Relaxed structures from a DFT study of these cases:
- tricarbonyl(trimethylenemethane)ruthenium adsorbed on a full inhibitor layer of butyl(dimethylamino)dimethylsilane (bound by SiMe2(nBu)(NMe2) + H* → SiC6H15* + C2H7N; 2.1 per nm²) on amorphous SiO2 with 4.1 OH per nm²
- the reaction O-H* + Ru(tmm)(CO)3 → O-Ru(CO)3(tmm·H)* (Ru(tmm)(CO)3 = tricarbonyl(trimethylenemethane)ruthenium) at a full inhibitor layer of butyl(dimethylamino)dimethylsilane (bound by SiMe2(nBu)(NMe2) + H* → SiC6H15* + C2H7N; 2.1 per nm²) on amorphous SiO2 with 4.1 OH per nm²
- tricarbonyl(trimethylenemethane)ruthenium adsorbed on a full inhibitor layer of butyl(dimethylamino)dimethylsilane (bound by SiMe2(nBu)(NMe2) + H* → SiC6H15* + C2H7N; 2.1 per nm²), less one molecule per cell, on amorphous SiO2 with 4.1 OH per nm²
- the reaction O-H* + Ru(tmm)(CO)3 → O-Ru(CO)3(tmm·H)* (Ru(tmm)(CO)3 = tricarbonyl(trimethylenemethane)ruthenium) at a full inhibitor layer of butyl(dimethylamino)dimethylsilane (bound by SiMe2(nBu)(NMe2) + H* → SiC6H15* + C2H7N; 2.1 per nm²), less one molecule per cell, on amorphous SiO2 with 4.1 OH per nm²
- the reaction Ru(tmm)(CO)3 → Ru(tmm)(CO)2* + CO (Ru(tmm)(CO)3 = tricarbonyl(trimethylenemethane)ruthenium) at a full inhibitor layer of butyl(dimethylamino)dimethylsilane (bound by SiMe2(nBu)(NMe2) + H* → SiC6H15* + C2H7N; 2.1 per nm²), less one molecule per cell, on amorphous SiO2 with 4.1 OH per nm²

They can include metastable forms and reference structures, such as a clean host or a free molecule. Learned potentials proposed many of the starting structures, and made any amorphous part.

A slab (C18H54O60Si32), relaxed in r2SCAN+rVV10 with the first 34 atoms held:
164
Lattice="12.0481 0 0 -0.1842 12.0409 0 0 0 30" pbc="T T F"
H 6.495 8.504 6
H 1.397 2.37 6.221
H 5.891 4.253 6.189
H 11.44 11.547 6.236
O 0.269 11.591 6.618
O 0.771 2.226 6.933
O 8.161 3.645 7.092
H 10.633 4.226 7.212
Si 6.606 3.958 7.436
Si 6.571 8.685 7.449
Si 0.771 0.764 7.654
O 7.192 10.182 7.744
H 2.94 4.14 7.884
Si 9.444 3.98 8.027
O 5.941 2.668 8.148
O 7.549 7.546 8.092
O 5.076 8.57 8.086
O 2.237 0.405 8.21
O 6.488 5.182 8.481
O 9.145 0.083 8.704
O 11.695 0.874 8.784
O 9.067 5.368 8.81
O 3.884 10.753 8.875
O 9.703 2.679 8.951
Si 7.654 6.183 8.968
Si 7.948 10.878 9.001
Si 3.326 0.06 9.346
Si 10.2 1.178 9.301
Si 4.285 9.267 9.312
O 8.806 9.659 9.647
O 2.968 8.441 9.835
O 6.863 11.426 10.101
O 5.329 9.28 10.562
O 2.308 11.819 10.685
Si 3.013 4.295 9.329
O 3.011 5.89 9.473
O 4.47 1.163 9.659
Si 5.362 2.514 9.664
O 4.38 3.745 9.989
O 1.799 3.588 10.139
O 7.3 6.463 10.516
Si 2.847 7.025 10.577
O 6.533 2.62 10.787
O 10.355 1.097 10.902
Si 9.171 9.474 11.225
O 1.4 6.804 11.281
O 11.728 3.28 11.545
O 10.648 10.019 11.512
O 4.123 7.04 11.594
O 9.044 3.178 11.744
Si 1.294 3.314 11.655
O 8.991 7.962 11.748
Si 7.091 11.508 11.707
Si 10.452 2.366 11.919
Si 4.971 8.401 11.919
O 7.974 0.868 12.029
Si 7.613 2.441 11.985
Si 7.651 7.067 11.964
Si 1.998 0.295 12.13
O 8.136 10.349 12.113
O 1.961 1.929 12.212
O 0.308 11.832 12.334
O 6.402 7.959 12.524
O 1.695 4.58 12.62
Si 1.169 6.12 12.738
O 5.844 11.382 12.73
Si 11.413 10.623 12.798
O 4.005 9.277 12.867
O 7.93 5.909 13.036
O 11.708 6.134 13.341
O 0.266 9.381 13.315
O 2.727 11.619 13.266
O 10.744 1.831 13.406
O 7.094 2.787 13.476
O 1.94 7.176 13.724
O 10.376 11.257 13.892
H 3.788 3.152 13.961
Si 3.377 10.297 13.956
H 3.986 4.862 14.323
Si 1.156 8.484 14.328
H 7.905 10.303 14.311
Si 5.939 11.359 14.388
Si 10.287 0.732 14.496
O 9.312 4.243 14.496
Si 8.565 5.687 14.503
C 4.177 3.853 14.702
O 8.727 1.01 14.793
Si 7.38 1.925 14.849
H 5.254 3.726 14.75
O 9.659 6.871 14.806
Si 11.246 6.554 14.862
O 2.301 9.481 14.871
O 7.128 10.376 14.876
O 4.546 10.766 14.947
O 6.204 0.816 14.96
H 10.07 4.16 15.089
H 5.501 8.015 15.083
H 1.518 3.691 15.275
O 0.07 7.848 15.362
O 7.428 5.683 15.644
H 4.444 6.676 15.565
O 11.13 0.932 15.845
H 2.129 5.229 15.831
O 11.487 5.328 15.874
C 5.159 7.417 15.931
H 7.391 3.807 16.05
H 1.439 11.359 15.989
C 3.522 3.641 16.06
C 2.093 4.159 16.081
O 7.303 2.849 16.16
H 3.549 2.578 16.327
H 10.847 9.777 16.28
H 1.752 0.933 16.624
H 4.633 8.094 16.61
H 8.063 8.644 16.571
H 4.089 4.162 16.838
Si 6.627 6.641 16.764
H 9.46 10.643 16.942
C 1.261 11.954 16.891
Si 11.646 0.011 17.136
C 10.527 10.44 17.084
C 1.354 3.955 17.411
C 7.801 7.947 17.368
H 1.127 2.895 17.548
Si 11.864 5.019 17.474
H 1.996 9.371 17.45
H 10.039 3.341 17.605
H 5.927 4.496 17.747
H 8.724 7.511 17.758
H 3.197 11.552 17.75
H 1.102 7.083 17.959
H 10.628 9.893 18.024
C 2.143 11.43 18.027
H 9.501 4.938 18.126
H 2.009 4.236 18.247
C 10.332 4.228 18.171
C 6.135 5.492 18.155
H 11.425 7.364 18.174
H 7.342 8.529 18.172
H 4.069 6.124 18.294
C 0.176 6.634 18.327
C 1.898 9.963 18.366
C 11.222 0.861 18.737
H 0.865 9.826 18.708
H 10.151 1.064 18.808
H 6.995 5.358 18.824
H 11.755 1.802 18.879
H 1.995 12.038 18.928
C 4.927 5.976 18.963
H 3.895 9.535 19.089
H 10.453 3.929 19.214
H 0.284 6.479 19.404
H 5.132 6.962 19.4
C 2.859 9.436 19.423
H 11.49 0.204 19.569
H 4.296 4.038 19.626
H 2.677 8.382 19.645
C 4.523 5.013 20.073
H 2.466 5.675 20.227
H 2.761 9.996 20.358
H 5.379 4.849 20.737
C 3.33 5.509 20.876
H 3.555 6.459 21.367
H 3.035 4.796 21.648

A slab (C24H60O62RuSi32), relaxed in r2SCAN+rVV10 with the first 34 atoms held:
179
Lattice="12.0481 0 0 -0.1842 12.0409 0 0 0 32.5" pbc="T T F"
H 6.495 8.504 6
H 1.397 2.37 6.221
H 5.891 4.253 6.189
H 11.44 11.547 6.236
O 0.269 11.591 6.618
O 0.771 2.226 6.933
O 8.161 3.645 7.092
H 10.633 4.226 7.212
Si 6.606 3.958 7.436
Si 6.571 8.685 7.449
Si 0.771 0.764 7.654
O 7.192 10.182 7.744
H 2.94 4.14 7.884
Si 9.444 3.98 8.027
O 5.941 2.668 8.148
O 7.549 7.546 8.092
O 5.076 8.57 8.086
O 2.237 0.405 8.21
O 6.488 5.182 8.481
O 9.145 0.083 8.704
O 11.695 0.874 8.784
O 9.067 5.368 8.81
O 3.884 10.753 8.875
O 9.703 2.679 8.951
Si 7.654 6.183 8.968
Si 7.948 10.878 9.001
Si 3.326 0.06 9.347
Si 10.2 1.178 9.301
Si 4.285 9.267 9.312
O 8.806 9.659 9.647
O 2.968 8.441 9.835
O 6.863 11.426 10.101
O 5.329 9.28 10.562
O 2.308 11.819 10.685
Si 3.019 4.302 9.331
O 3.038 5.897 9.473
O 4.473 1.159 9.657
Si 5.366 2.509 9.667
O 4.381 3.737 9.993
O 1.794 3.628 10.152
O 7.292 6.465 10.513
Si 2.856 7.027 10.581
O 6.53 2.601 10.805
O 10.364 1.1 10.899
Si 9.176 9.459 11.217
O 1.411 6.804 11.281
O 10.659 9.998 11.464
O 11.717 3.293 11.55
O 4.124 7.048 11.606
Si 1.282 3.334 11.663
O 8.993 7.949 11.747
Si 7.106 11.502 11.707
O 9.042 3.168 11.764
Si 10.456 2.36 11.927
Si 4.969 8.411 11.925
O 8.016 0.85 12.015
Si 7.62 2.415 11.995
Si 7.647 7.063 11.962
Si 1.993 0.309 12.122
O 8.132 10.326 12.11
O 1.952 1.941 12.192
O 0.304 11.837 12.308
O 6.405 7.967 12.523
O 1.662 4.593 12.65
Si 1.151 6.141 12.742
Si 11.429 10.603 12.745
O 5.874 11.421 12.758
O 4.002 9.299 12.863
O 7.918 5.896 13.026
O 0.31 9.375 13.239
O 11.674 6.201 13.3
O 2.725 11.646 13.263
O 10.765 1.804 13.404
O 7.098 2.709 13.5
O 1.925 7.178 13.747
O 10.364 11.206 13.822
H 4.401 2.353 13.946
H 3.799 4.012 13.949
Si 3.364 10.318 13.953
H 7.83 10.14 14.197
Si 1.15 8.509 14.318
Si 5.964 11.332 14.413
Si 10.343 0.667 14.471
O 9.348 4.232 14.458
Si 8.562 5.655 14.488
C 4.053 3.163 14.588
O 8.796 0.977 14.833
H 2.062 2.354 14.789
Si 11.224 6.6 14.833
O 9.625 6.86 14.814
Si 7.443 1.881 14.877
O 2.28 9.518 14.872
O 7.143 10.316 14.852
O 4.544 10.78 14.933
H 10.135 4.174 15.017
H 5.433 7.914 14.969
O 6.282 0.754 15.09
H 4.891 3.465 15.222
H 4.47 6.447 15.23
O 0.018 7.915 15.328
C 2.864 2.735 15.432
H 2.09 4.712 15.591
O 7.411 5.581 15.613
C 5.059 7.222 15.727
O 11.275 0.769 15.771
O 11.541 5.368 15.81
H 7.401 3.803 16.017
H 3.154 1.899 16.082
O 7.39 2.841 16.162
C 2.307 3.877 16.273
H 4.395 7.793 16.383
H 0.454 2.783 16.496
H 7.882 8.539 16.524
H 10.863 9.641 16.52
H 9.34 10.527 16.502
Si 6.487 6.508 16.672
H 3.081 4.245 16.956
H 1.397 10.91 16.984
C 1.052 3.498 17.076
C 10.276 10.393 17.05
H 1.691 0.597 17.241
Si 11.226 11.991 17.226
C 7.613 7.84 17.318
Si -0.051 4.959 17.367
H 8.219 0.02 17.55
H 5.63 4.373 17.474
H 1.687 6.719 17.548
C 0.992 11.733 17.584
H 9.811 3.844 17.723
H 8.534 7.421 17.729
O 3.911 9.947 17.777
C 4.419 10.982 17.775
H 1.327 2.988 18.001
C 5.916 5.302 17.984
H 10.014 9.982 18.028
C 0.824 6.405 18.142
H 7.126 8.413 18.109
Ru 5.534 0.536 18.154
H 9.763 1.508 18.245
H 3.882 6 18.225
H 0.16 7.267 18.241
C 10.405 4.587 18.261
H 9.804 5.497 18.347
C 7.375 11.671 18.316
H 7.7 2.347 18.428
H 7.396 10.599 18.457
C 10.703 1.052 18.551
C 4.098 1.652 18.639
H 6.772 5.032 18.617
H 11.403 1.856 18.789
C 4.747 5.774 18.859
H 1.293 9.357 18.972
O 3.31 2.337 19.129
H 1.186 6.141 19.139
H 5.284 7.851 19.071
C 1.301 11.497 19.07
C 7.063 1.867 19.158
H 2.379 11.575 19.241
H 10.572 4.205 19.271
C 7.172 0.472 19.398
H 10.509 0.494 19.47
H 4.428 4.954 19.514
H 11.805 10.038 19.473
C 0.842 10.142 19.591
H 1.036 0.251 19.677
C 5.054 6.997 19.716
H 6.646 2.497 19.934
H 3.018 7.656 20.039
C 5.851 11.982 20.128
H 5.955 6.805 20.31
H 5.791 10.911 20.287
C 3.895 7.375 20.627
H 5.589 0.55 20.905
C 1.217 9.932 21.051
H 2.297 10.022 21.186
H 3.611 6.539 21.272
H 4.145 8.221 21.268
H 0.918 8.947 21.412
H 0.741 10.683 21.688

A slab (C19H46O63RuSi31), relaxed in r2SCAN+rVV10 with the first 34 atoms held:
160
Lattice="12.0481 0 0 -0.1842 12.0409 0 0 0 27.5" pbc="T T F"
H 6.495 8.504 6
H 1.397 2.37 6.221
H 5.891 4.253 6.189
H 11.44 11.547 6.235
O 0.269 11.591 6.618
O 0.771 2.226 6.933
O 8.161 3.645 7.092
H 10.633 4.226 7.212
Si 6.606 3.958 7.436
Si 6.571 8.685 7.449
Si 0.771 0.764 7.654
O 7.192 10.182 7.743
H 2.94 4.14 7.884
Si 9.444 3.98 8.027
O 5.941 2.668 8.148
O 7.549 7.546 8.092
O 5.076 8.57 8.086
O 2.237 0.405 8.21
O 6.488 5.182 8.481
O 9.145 0.083 8.704
O 11.695 0.874 8.784
O 9.067 5.368 8.81
O 3.884 10.753 8.875
O 9.703 2.679 8.951
Si 7.654 6.183 8.968
Si 7.948 10.878 9
Si 3.326 0.06 9.347
Si 10.2 1.178 9.301
Si 4.285 9.267 9.312
O 8.806 9.659 9.647
O 2.968 8.441 9.835
O 6.863 11.426 10.101
O 5.329 9.28 10.562
O 2.308 11.819 10.685
Si 3.02 4.299 9.331
O 3.008 5.892 9.485
O 4.473 1.163 9.662
Si 5.366 2.513 9.665
O 4.389 3.747 9.992
O 1.807 3.587 10.138
O 7.325 6.447 10.53
Si 2.839 7.03 10.589
O 6.553 2.618 10.784
O 10.342 1.085 10.9
Si 9.193 9.471 11.215
O 1.393 6.814 11.294
O 11.734 3.275 11.528
O 10.674 10.015 11.465
O 4.12 7.043 11.6
Si 1.305 3.324 11.657
O 9.012 7.962 11.74
Si 7.099 11.484 11.708
O 9.06 3.162 11.847
Si 10.488 2.335 11.916
Si 4.962 8.409 11.922
O 7.979 0.85 12.033
Si 7.601 2.412 12.002
Si 7.663 7.086 11.974
Si 2.004 0.3 12.132
O 8.156 10.34 12.105
O 1.962 1.934 12.205
O 0.313 11.835 12.327
O 6.405 7.979 12.508
O 1.694 4.594 12.615
O 5.86 11.352 12.736
Si 1.154 6.133 12.757
Si 11.417 10.616 12.767
O 3.984 9.283 12.862
O 7.951 5.986 13.103
O 0.26 9.379 13.3
O 2.737 11.633 13.267
O 10.78 1.825 13.405
O 11.697 6.129 13.37
O 7.067 2.752 13.489
H 9.324 3.887 13.624
O 1.922 7.193 13.739
O 10.331 11.257 13.804
H 3.804 3.273 13.912
Si 3.359 10.298 13.963
Si 1.132 8.501 14.348
H 7.944 10.261 14.403
Si 5.949 11.304 14.393
Si 10.307 0.706 14.47
O 9.272 4.228 14.526
Si 8.564 5.688 14.577
O 8.764 1.029 14.819
H 5.366 7.806 14.843
Si 7.377 1.897 14.868
C 3.684 2.936 14.944
H 4.499 6.264 14.944
Si 11.305 6.503 14.936
O 2.268 9.515 14.883
O 7.116 10.304 14.892
O 4.547 10.738 14.947
O 6.246 0.752 14.979
H 3.774 1.847 14.956
H 1.525 2.947 14.959
O 9.708 6.779 14.968
H 2.249 4.467 15.432
O 0.052 7.876 15.38
H 4.524 3.332 15.522
C 2.353 3.379 15.533
C 4.954 7.065 15.531
O 7.432 5.636 15.715
O 11.258 0.829 15.766
O 11.772 5.33 15.91
H 7.415 3.763 16.086
H 4.165 7.559 16.104
O 9.761 9.631 16.136
O 7.254 2.812 16.178
H 10.905 0.567 16.627
Si 6.3 6.451 16.65
H 7.412 8.646 16.783
H 0.071 2.636 17.029
C 2.2 2.982 16.998
H 2.427 1.914 17.097
C 9.92 10.154 17.138
H 5.322 4.315 17.327
H 2.35 6.173 17.317
H 8.843 1.089 17.512
Si 0.173 5.011 17.478
C 7.149 7.868 17.501
C 0.8 3.258 17.562
H 2.955 3.508 17.594
C 5.681 5.192 17.877
C 1.487 6.232 17.987
H 1.115 7.259 17.963
H 8.056 7.546 18.018
H 9.932 4.453 18.192
H 6.48 8.314 18.244
C 9.471 1.015 18.393
H 7.666 4.495 18.4
H 4.802 5.604 18.389
H 10.232 6.179 18.387
H 7.322 11.26 18.388
H 10.175 1.827 18.539
C 10.678 5.188 18.509
H 0.757 2.947 18.615
O 1.054 11.702 18.64
C -0.053 11.425 18.697
Ru 10.129 11.003 18.841
C 6.729 4.757 18.906
H 1.84 6.023 19
H 6.144 2.706 19.088
C 7.94 11.261 19.278
C 8.94 0.36 19.55
H 10.865 5.041 19.575
H 6.973 5.6 19.563
C 6.297 3.564 19.751
C 10.355 9.36 19.787
H 7.59 10.657 20.106
H 5.325 3.778 20.21
H 8.299 3.035 20.383
O 10.46 8.382 20.371
C 9.852 0.222 20.64
H 10.571 1.011 20.819
C 7.318 3.222 20.827
H 7.034 2.33 21.389
H 7.43 4.045 21.537
H 9.365 11.688 21.506

A slab (C19H46O63RuSi31), relaxed in r2SCAN+rVV10 with the first 34 atoms held:
160
Lattice="12.0481 0 0 -0.1842 12.0409 0 0 0 27.5" pbc="T T F"
H 6.495 8.504 6
H 1.397 2.37 6.221
H 5.891 4.253 6.189
H 11.44 11.547 6.235
O 0.269 11.591 6.618
O 0.771 2.226 6.933
O 8.161 3.645 7.092
H 10.633 4.226 7.212
Si 6.606 3.958 7.436
Si 6.571 8.685 7.449
Si 0.771 0.764 7.654
O 7.192 10.182 7.743
H 2.94 4.14 7.884
Si 9.444 3.98 8.027
O 5.941 2.668 8.148
O 7.549 7.546 8.092
O 5.076 8.57 8.086
O 2.237 0.405 8.21
O 6.488 5.182 8.481
O 9.145 0.083 8.704
O 11.695 0.874 8.784
O 9.067 5.368 8.81
O 3.884 10.753 8.875
O 9.703 2.679 8.951
Si 7.654 6.183 8.968
Si 7.948 10.878 9
Si 3.326 0.06 9.347
Si 10.2 1.178 9.301
Si 4.285 9.267 9.312
O 8.806 9.659 9.647
O 2.968 8.441 9.835
O 6.863 11.426 10.101
O 5.329 9.28 10.562
O 2.308 11.819 10.685
Si 3.016 4.302 9.329
O 3.014 5.896 9.482
O 4.469 1.164 9.658
Si 5.362 2.513 9.666
O 4.381 3.746 9.989
O 1.797 3.606 10.139
O 7.306 6.454 10.521
Si 2.843 7.031 10.586
O 6.522 2.609 10.806
O 10.352 1.101 10.901
Si 9.178 9.463 11.218
O 1.394 6.818 11.287
O 11.712 3.305 11.517
O 10.664 9.996 11.469
Si 1.277 3.331 11.649
O 4.115 7.048 11.606
O 9.032 3.179 11.739
O 8.994 7.954 11.75
Si 7.101 11.496 11.708
Si 10.448 2.38 11.902
Si 4.965 8.41 11.925
O 7.981 0.857 12.038
Si 7.611 2.428 11.995
Si 7.653 7.063 11.97
Si 1.993 0.306 12.123
O 8.148 10.341 12.108
O 1.935 1.939 12.195
O 0.308 11.827 12.308
O 6.4 7.958 12.519
O 1.659 4.596 12.626
Si 1.144 6.143 12.745
O 5.857 11.365 12.736
Si 11.42 10.609 12.755
O 3.992 9.29 12.869
O 7.939 5.913 13.053
O 11.68 6.168 13.344
O 0.266 9.372 13.289
O 2.724 11.641 13.263
O 10.76 1.848 13.386
O 7.123 2.758 13.503
H 3.707 3.815 13.723
O 1.916 7.186 13.744
O 10.358 11.253 13.811
H 4.472 2.231 13.861
Si 3.356 10.312 13.96
Si 1.137 8.503 14.34
Si 10.332 0.713 14.443
C 4.095 3.08 14.431
H 7.913 10.228 14.396
Si 5.946 11.314 14.392
O 9.324 4.212 14.51
Si 8.561 5.65 14.522
O 8.79 0.983 14.833
Si 7.427 1.884 14.862
H 2.243 2.083 14.917
H 4.946 3.537 14.942
H 4.488 6.27 14.885
Si 11.249 6.562 14.885
O 9.652 6.816 14.879
H 5.311 7.84 14.897
O 2.269 9.517 14.881
O 7.086 10.283 14.888
O 4.534 10.769 14.947
O 6.275 0.756 14.987
H 10.118 4.15 15.057
H 1.99 4.511 15.31
C 3.025 2.657 15.425
O 0.041 7.881 15.373
C 4.92 7.039 15.529
O 7.401 5.597 15.638
O 11.304 0.899 15.726
O 11.58 5.332 15.869
O 9.679 9.541 15.968
H 7.426 3.754 16.067
C 2.377 3.858 16.102
H 4.115 7.467 16.133
H 3.456 1.987 16.179
O 7.352 2.795 16.185
H 11.064 0.449 16.547
H 0.633 2.695 16.633
H 3.14 4.445 16.624
Si 6.284 6.389 16.605
H 7.376 8.59 16.778
C 9.906 9.979 16.996
C 1.246 3.492 17.073
H 5.363 4.217 17.256
Si 0.137 4.947 17.382
H 1.925 6.656 17.403
C 7.149 7.784 17.477
H 9.049 0.933 17.567
C 5.702 5.096 17.818
H 10.075 3.793 17.948
H 8.08 7.454 17.946
H 1.654 3.086 18.006
C 1.08 6.408 18.049
H 0.452 7.297 18.132
H 7.718 4.468 18.312
H 4.816 5.473 18.346
H 6.508 8.196 18.262
C 9.689 0.773 18.427
C 10.7 4.55 18.431
H 7.43 11.149 18.386
O 1.187 11.173 18.476
H 10.452 1.525 18.595
H 10.081 5.437 18.591
C 0.064 10.985 18.565
Ru 10.222 10.694 18.74
C 6.773 4.67 18.828
H 6.244 2.601 18.922
H 1.474 6.18 19.043
C 8.069 11.065 19.256
H 10.984 4.17 19.416
H 6.98 5.498 19.517
C 9.147 0.094 19.564
C 6.396 3.427 19.625
C 10.342 8.985 19.579
H 5.434 3.593 20.124
O 10.377 7.963 20.094
H 7.705 10.438 20.061
H 8.424 2.895 20.162
C 7.459 3.052 20.649
C 9.893 11.881 20.618
H 10.851 0.571 20.817
H 7.203 2.134 21.182
H 7.589 3.845 21.39
H 9.577 11.279 21.461

A slab (C19H46O63RuSi31), relaxed in r2SCAN+rVV10 with the first 34 atoms held:
160
Lattice="12.0481 0 0 -0.1842 12.0409 0 0 0 27.5" pbc="T T F"
H 6.495 8.504 6
H 1.397 2.37 6.221
H 5.891 4.253 6.189
H 11.44 11.547 6.235
O 0.269 11.591 6.618
O 0.771 2.226 6.933
O 8.161 3.645 7.092
H 10.633 4.226 7.212
Si 6.606 3.958 7.436
Si 6.571 8.685 7.449
Si 0.771 0.764 7.654
O 7.192 10.182 7.743
H 2.94 4.14 7.884
Si 9.444 3.98 8.027
O 5.941 2.668 8.148
O 7.549 7.546 8.092
O 5.076 8.57 8.086
O 2.237 0.405 8.21
O 6.488 5.182 8.481
O 9.145 0.083 8.704
O 11.695 0.874 8.784
O 9.067 5.368 8.81
O 3.884 10.753 8.875
O 9.703 2.679 8.951
Si 7.654 6.183 8.968
Si 7.948 10.878 9
Si 3.326 0.06 9.347
Si 10.2 1.178 9.301
Si 4.285 9.267 9.312
O 8.806 9.659 9.647
O 2.968 8.441 9.835
O 6.863 11.426 10.101
O 5.329 9.28 10.562
O 2.308 11.819 10.685
Si 3.01 4.296 9.328
O 3 5.89 9.48
O 4.469 1.164 9.657
Si 5.358 2.515 9.663
O 4.377 3.746 9.989
O 1.794 3.584 10.13
O 7.319 6.447 10.527
Si 2.842 7.029 10.582
O 6.525 2.615 10.793
O 10.349 1.104 10.902
Si 9.183 9.467 11.218
O 1.393 6.823 11.285
O 11.716 3.305 11.53
O 10.669 10.001 11.475
Si 1.284 3.323 11.647
O 4.12 7.04 11.595
O 9.027 3.18 11.749
Si 7.099 11.497 11.707
O 9.002 7.959 11.751
Si 10.446 2.383 11.905
Si 4.969 8.402 11.92
O 7.965 0.864 12.045
Si 7.6 2.437 11.993
Si 7.666 7.061 11.976
Si 1.997 0.297 12.13
O 8.153 10.347 12.105
O 1.937 1.931 12.201
O 0.314 11.815 12.333
O 6.405 7.951 12.516
O 1.693 4.595 12.603
Si 1.161 6.133 12.74
O 5.854 11.348 12.729
Si 11.408 10.608 12.774
O 3.993 9.275 12.866
O 7.971 5.93 13.074
O 0.232 9.365 13.331
O 2.737 11.631 13.263
O 10.753 1.847 13.388
O 11.701 6.14 13.351
O 7.076 2.782 13.486
O 1.927 7.186 13.734
H 3.808 3.338 13.837
O 10.326 11.261 13.809
Si 3.364 10.298 13.958
Si 1.139 8.491 14.349
Si 10.294 0.721 14.443
H 7.936 10.275 14.386
Si 5.946 11.319 14.384
O 9.309 4.185 14.53
Si 8.581 5.641 14.545
O 8.753 1.019 14.819
Si 7.381 1.909 14.848
H 5.339 7.794 14.82
H 3.85 1.929 14.901
H 1.557 2.926 14.912
C 3.713 3.012 14.874
H 4.463 6.258 14.94
Si 11.297 6.511 14.904
O 9.7 6.769 14.93
O 2.272 9.51 14.878
O 7.117 10.325 14.891
O 4.547 10.746 14.945
O 6.237 0.772 14.958
H 10.117 4.1 15.052
H 4.54 3.453 15.438
H 2.217 4.485 15.354
O 0.075 7.838 15.396
C 2.37 3.405 15.471
C 4.937 7.057 15.518
O 11.249 0.888 15.738
O 7.41 5.609 15.652
O 11.676 5.267 15.859
H 7.372 3.774 16.063
H 4.165 7.558 16.107
O 9.771 9.569 16.087
O 7.277 2.815 16.172
H 10.946 0.51 16.575
Si 6.305 6.437 16.605
H 7.415 8.636 16.713
C 2.247 3.026 16.942
H 0.133 2.599 16.999
H 2.516 1.97 17.058
H 2.296 6.223 17.145
C 10.004 10.072 17.085
H 5.326 4.312 17.324
Si 0.168 4.992 17.424
C 7.176 7.854 17.435
H 8.817 0.888 17.548
C 0.842 3.258 17.514
H 2.985 3.592 17.523
C 5.71 5.189 17.857
C 1.471 6.248 17.862
H 1.074 7.264 17.884
H 8.099 7.536 17.926
H 6.526 8.293 18.198
H 9.976 4.378 18.262
H 7.703 4.478 18.32
C 9.507 0.864 18.384
H 4.85 5.613 18.392
H 10.218 6.122 18.36
O 1.183 11.75 18.355
H 10.171 1.717 18.47
C 10.707 5.154 18.505
H 7.476 10.994 18.543
C 0.097 11.426 18.498
H 0.817 2.963 18.572
H 1.885 6.023 18.849
Ru 10.316 10.915 18.775
C 6.784 4.747 18.855
H 6.171 2.706 19.043
C 8.16 11.043 19.381
H 7.054 5.587 19.506
C 9.107 0.192 19.583
H 10.946 5.065 19.568
C 6.37 3.554 19.708
C 10.711 9.289 19.693
H 8.385 2.968 20.24
H 5.424 3.781 20.214
H 7.916 10.426 20.238
O 10.922 8.321 20.266
C 10.109 0.119 20.598
H 10.79 0.952 20.718
C 7.432 3.178 20.732
H 7.152 2.289 21.301
H 7.6 3.993 21.441
H 9.726 11.575 21.488
